Crystal record: Rb2PoCl6 (I4/m)

This crystal was derived from Rb2PoBr6 (I4/m; itself a constructed crystal) by replacing Br by Cl.

Method
The geometry is from HSE06 (our DFT code, 600 eV cutoff) under symmetry constraints. Values from r2SCAN (our DFT code) and PBEsol (our DFT code) follow a separate relaxation.

Computing times, on virtual CPUs of a shared AMD EPYC server
Method | k-points | One run
HSE06 (our DFT code) | 4×4×4 | 77 s on 4 CPUs
PBEsol (our DFT code) | 4×4×4 | 24 s on 1 CPU
r2SCAN (our DFT code) | 4×4×4 | 41 s on 1 CPU
One run is the wall time to compute the 9-atom cell from scratch, at fixed geometry with those k-points, plus any analysis of its bands, orbitals and charges, which differs between methods.

Spin-orbit coupling splits the 6p bands of Po by 2 eV or more, so the gaps, masses and densities of states of a method without it are rough.

Properties
Property | Method and value
Band gap (eV) | HSE06 gives 4.36, r2SCAN gives 3.65, PBEsol gives 3.29
Formation energy (eV/atom) | HSE06 gives −1.423, r2SCAN gives −1.576, PBEsol gives −1.412
Volume per atom (Å³) | HSE06 gives 33.67, r2SCAN gives 31.66, PBEsol gives 31.03
Mean static permittivity | PBEsol gives 8.0
Bulk modulus (GPa) | PBEsol gives 10

In HSE06 the gap is indirect. Local-orbital LDA in the program CP2K disagrees on the volume per atom, giving 28.04 Å³. The machine-learned potential PET-MAD-S 1.6 has no result, as it shrinks the cell's volume by over 3%, and such a cell with this element isn't given.

Stability
At 0 K, HSE06 finds no imaginary vibration at the zone centre, though SG4 in the program VASP finds almost no stiffness against one strain.

Structure
The crystal is tetragonal (I4/m). Its primitive cell in extended XYZ format, in Å:
9
Lattice="-3.7273 3.7273 5.4528 3.7273 -3.7273 5.4528 3.7273 3.7273 -5.4528" pbc="T T T"
Cl 0 0 2.604
Cl 0 0 8.301
Cl 1.432 2.169 0
Cl 2.295 1.558 5.453
Cl 5.285 1.432 0
Cl -1.558 2.295 5.453
Rb 0 3.727 2.726
Rb 3.727 0 2.726
Po 0 0 0